Relaxed crystal structures

RbScF4 (Pmmn), relaxed in r2SCAN:
{"group": "Pmmn", "origin": 2, "cell": {"a": 7.825, "b": 7.807, "c": 6.486}, "sites": [["Sc", "4c", 0, 0, 0], ["Rb", "2a", 0.25, 0.25, 0.4643], ["Rb", "2b", 0.25, 0.75, 0.5131], ["F", "4e", 0.25, 0.0506, 0.0639], ["F", "4f", 0.9422, 0.25, 0.0626], ["F", "8g", -0.0317, 0.9532, 0.2949]]}

ScSbF8 (C2/m), relaxed in r2SCAN:
{"group": "C2/m", "cell": {"a": 8.004, "b": 7.768, "c": 11.129, "beta": 90.03}, "sites": [["Sc", "4e", 0.25, 0.25, 0], ["Sb", "4i", 0.3069, 0, 0.3036], ["F", "4g", 0, 0.267, 0], ["F", "4i", 0.2297, 0, 0.9577], ["F", "8j", 0.2456, 0.1718, 0.1756], ["F", "8j", 0.3627, 0.181, 0.4045], ["F", "4i", 0.515, 0, 0.2254], ["F", "4i", 0.08, 0, 0.3389]]}

RbScF4 (Cmcm), relaxed in r2SCAN:
{"group": "Cmcm", "cell": {"a": 4.095, "b": 12.997, "c": 7.985}, "sites": [["Rb", "4c", 0, 0.2689, 0.25], ["Sc", "4a", 0, 0, 0], ["F", "4b", 0, 0.5, 0], ["F", "4c", 0, 0.0347, 0.25], ["F", "8f", 0, 0.1486, 0.5492]]}

Rb2NaSc7Al8F48 (R-3m), relaxed in r2SCAN:
{"group": "R-3m", "cell": {"a": 10.951, "c": 26.519}, "sites": [["Sc", "9e", 0.5, 0, 0], ["Sc", "9d", 0.5, 0, 0.5], ["Sc", "3b", 0, 0, 0.5], ["Na", "3a", 0, 0, 0], ["Rb", "6c", 0, 0, 0.1172], ["Al", "6c", 0, 0, 0.2516], ["Al", "18h", 0.1705, 0.8295, 0.0822], ["F", "18h", 0.0958, 0.9042, 0.0459], ["F", "18h", 0.2459, 0.7541, 0.1234], ["F", "18h", 0.9224, 0.0776, 0.2099], ["F", "18h", 0.0786, 0.9214, 0.289], ["F", "36i", 0.0107, 0.7517, 0.1244], ["F", "36i", 0.3301, 0.9089, 0.0451]]}

Rb3Sc2AlF12 (P-1), relaxed in r2SCAN:
{"group": "P-1", "cell": {"a": 11.887, "b": 6.805, "c": 8.738, "alpha": 82.32, "beta": 62.94, "gamma": 72.91}, "sites": [["Al", "1a", 0, 0, 0], ["Al", "1f", 0.5, 0, 0.5], ["Sc", "2i", 0.3311, -0.0003, 0.9927], ["Sc", "2i", 0.1694, 0.001, 0.507], ["Rb", "2i", 0.8309, 0.5357, 0.2436], ["Rb", "2i", 0.1594, 0.5441, 0.2493], ["Rb", "2i", 0.4937, 0.5384, 0.2569], ["F", "1d", 0.5, 0, 0], ["F", "1b", 0, 0, 0.5], ["F", "2i", 0.156, -0.0013, 0.9995], ["F", "2i", 0.3453, -0.0038, 0.4993], ["F", "2i", 0.912, 0.0548, 0.2331], ["F", "2i", 0.2393, 0.0605, 0.25], ["F", "2i", 0.5699, 0.0566, 0.267], ["F", "2i", 0.9699, 0.2667, 0.9581], ["F", "2i", 0.2956, 0.2989, 0.9542], ["F", "2i", 0.6313, 0.2977, 0.9611], ["F", "2i", 0.768, 0.2971, 0.5374], ["F", "2i", 0.1054, 0.2996, 0.5463], ["F", "2i", 0.4387, 0.2666, 0.5432]]}

Cs3Sc2AlF12 (P-1), relaxed in r2SCAN:
{"group": "P-1", "cell": {"a": 11.82, "b": 7.709, "c": 8.761, "alpha": 76.74, "beta": 63.15, "gamma": 59.29}, "sites": [["Al", "1a", 0, 0, 0], ["Al", "1f", 0.5, 0, 0.5], ["Sc", "2i", 0.3288, 0.005, 0.9928], ["Sc", "2i", 0.1693, -0.0003, 0.5081], ["Cs", "2i", 0.9273, 0.4677, 0.248], ["Cs", "2i", 0.2606, 0.4674, 0.2511], ["Cs", "2i", 0.5935, 0.4687, 0.2509], ["F", "1d", 0.5, 0, 0], ["F", "1b", 0, 0, 0.5], ["F", "2i", 0.1515, 1.0131, 0.9992], ["F", "2i", 0.3461, 0.9957, 0.4991], ["F", "2i", 0.9039, 0.0489, 0.2331], ["F", "2i", 0.2323, 0.0529, 0.2509], ["F", "2i", 0.5659, 0.0418, 0.2662], ["F", "2i", 0.9179, 0.2624, 0.9655], ["F", "2i", 0.2428, 0.3008, 0.9673], ["F", "2i", 0.5853, 0.2885, 0.9749], ["F", "2i", 0.7241, 0.2958, 0.5238], ["F", "2i", 0.0609, 0.293, 0.5392], ["F", "2i", 0.3999, 0.2637, 0.5303]]}

Rb3Sc2AlF12 (P-1), no spin, relaxed in r2SCAN:
{"group": "P-1", "cell": {"a": 11.637, "b": 7.571, "c": 8.605, "alpha": 76.05, "beta": 63.13, "gamma": 57.39}, "sites": [["Al", "1a", 0, 0, 0], ["Al", "1f", 0.5, 0, 0.5], ["Sc", "2i", 0.3243, 0.0128, 0.9916], ["Sc", "2i", 0.1742, -0.0094, 0.5073], ["Rb", "2i", 0.9337, 0.4735, 0.2454], ["Rb", "2i", 0.2615, 0.4665, 0.2592], ["Rb", "2i", 0.5954, 0.4763, 0.2435], ["F", "1d", 0.5, 0, 0], ["F", "1b", 0, 0, 0.5], ["F", "2i", 0.1322, 1.0666, 0.9936], ["F", "2i", 0.3691, 0.9499, 0.4826], ["F", "2i", 0.8887, 0.0784, 0.2324], ["F", "2i", 0.2216, 0.0773, 0.2514], ["F", "2i", 0.56, 0.0687, 0.2664], ["F", "2i", 0.8942, 0.2593, 0.945], ["F", "2i", 0.2433, 0.3184, 0.9555], ["F", "2i", 0.5977, 0.2876, 0.9598], ["F", "2i", 0.7156, 0.3143, 0.535], ["F", "2i", 0.0637, 0.2919, 0.554], ["F", "2i", 0.3638, 0.2642, 0.5492]]}

CsRb2Sc2AlF12 (P-1), relaxed in r2SCAN:
{"group": "P-1", "cell": {"a": 11.881, "b": 6.998, "c": 8.779, "alpha": 82.09, "beta": 62.86, "gamma": 72.41}, "sites": [["Al", "1a", 0, 0, 0], ["Al", "1f", 0.5, 0, 0.5], ["Sc", "2i", 0.33, 0.006, 0.9939], ["Sc", "2i", 0.1685, 0.0063, 0.5061], ["Cs", "2i", 0.833, 0.5383, 0.2457], ["Rb", "2i", 0.1669, 0.5445, 0.2512], ["Rb", "2i", 0.4977, 0.5344, 0.2521], ["F", "1d", 0.5, 0, 0], ["F", "1b", 0, 0, 0.5], ["F", "2i", 0.1521, 1.0261, 0.9966], ["F", "2i", 0.3392, 1.0236, 0.5031], ["F", "2i", 0.9105, 0.0501, 0.2341], ["F", "2i", 0.2386, 0.0618, 0.2499], ["F", "2i", 0.5732, 0.0412, 0.266], ["F", "2i", 0.9542, 0.2579, 0.9583], ["F", "2i", 0.3004, 0.2989, 0.962], ["F", "2i", 0.633, 0.2856, 0.9647], ["F", "2i", 0.7605, 0.2831, 0.5452], ["F", "2i", 0.0958, 0.2981, 0.5397], ["F", "2i", 0.4553, 0.2615, 0.5323]]}

Rb3Sc2AlF12 (P-1), relaxed in r2SCAN:
{"group": "P-1", "cell": {"a": 10.865, "b": 17.186, "c": 6.334, "alpha": 90.48, "beta": 90.37, "gamma": 71.83}, "sites": [["Al", "1a", 0, 0, 0], ["Al", "1d", 0.5, 0, 0], ["Al", "1c", 0, 0.5, 0], ["Al", "1e", 0.5, 0.5, 0], ["Sc", "2i", 0.1692, 0.1619, -0.0042], ["Sc", "2i", 0.6691, 0.6621, 0.0052], ["Sc", "2i", 0.6691, 0.1621, 0.0014], ["Sc", "2i", 0.1692, 0.6622, -0.0019], ["Rb", "2i", 0.933, 0.1815, 0.4936], ["Rb", "2i", 0.0985, 0.3523, 0.5015], ["Rb", "2i", 0.2681, 0.5153, 0.4922], ["Rb", "2i", 0.4327, 0.6822, 0.5029], ["Rb", "2i", 0.5969, 0.8515, 0.493], ["Rb", "2i", 0.7689, 0.016, 0.5045], ["F", "2i", 0.1569, 0.1972, 0.2915], ["F", "2i", 0.1804, 0.1301, 0.6984], ["F", "2i", 0.6794, 0.629, 0.3003], ["F", "2i", 0.655, 0.6985, 0.7116], ["F", "2i", 0.6183, 0.1608, 0.2964], ["F", "2i", 0.7196, 0.1677, 0.7077], ["F", "2i", 0.2165, 0.6671, 0.2949], ["F", "2i", 0.1187, 0.6617, 0.7017], ["F", "2i", 0.0131, 0.9659, 0.2629], ["F", "2i", 0.4856, 0.5323, 0.2658], ["F", "2i", 0.9513, 0.4973, 0.2636], ["F", "2i", 0.5463, 0.0026, 0.2661], ["F", "2i", 0.0922, 0.0705, 0.076], ["F", "2i", 0.5658, 0.5836, 0.9259], ["F", "2i", 0.067, 0.5834, 0.0752], ["F", "2i", 0.5928, 0.0698, 0.924], ["F", "2i", 0.8468, 0.0795, 0.0716], ["F", "2i", 0.3341, 0.5664, 0.9416], ["F", "2i", 0.8426, 0.5758, 0.932], ["F", "2i", 0.3555, 0.0886, 0.0525], ["F", "2i", 0.2352, 0.2567, 0.9085], ["F", "2i", 0.7352, 0.2573, 0.0896], ["F", "2i", 0.9871, 0.2382, 0.9373], ["F", "2i", 0.4977, 0.2471, 0.9188]]}

Rb3Sc2AlF12 (P31), relaxed in r2SCAN:
{"group": "P3_1", "cell": {"a": 9.488, "c": 11.739}, "sites": [["Al", "3a", 0.2335, 0.0048, -0.0014], ["Sc", "3a", 0.0095, 0.2376, 0.005], ["Sc", "3a", 0.7685, 0.7606, 0.9943], ["Rb", "3a", 0.601, 0.0815, 0.1666], ["Rb", "3a", 0.5557, -0.0343, 0.5094], ["Rb", "3a", 0.5509, -0.0437, 0.8375], ["F", "3a", 0.1869, 0.1711, -0.0051], ["F", "3a", 0.0163, 0.86, 0.0146], ["F", "3a", 0.8186, -0.0002, -0.0102], ["F", "3a", 0.4419, 0.148, -0.0171], ["F", "3a", 0.2694, 0.8396, 0.0006], ["F", "3a", 0.181, 0.4623, 0.0204], ["F", "3a", 0.8472, 0.3026, 0.0165], ["F", "3a", 0.75, 0.5487, 0.9977], ["F", "3a", 0.5383, 0.6793, 0.9767], ["F", "3a", 0.2444, 0.0277, 0.1536], ["F", "3a", 0.2005, -0.0114, 0.844], ["F", "3a", 0.2398, -0.018, 0.4995]]}
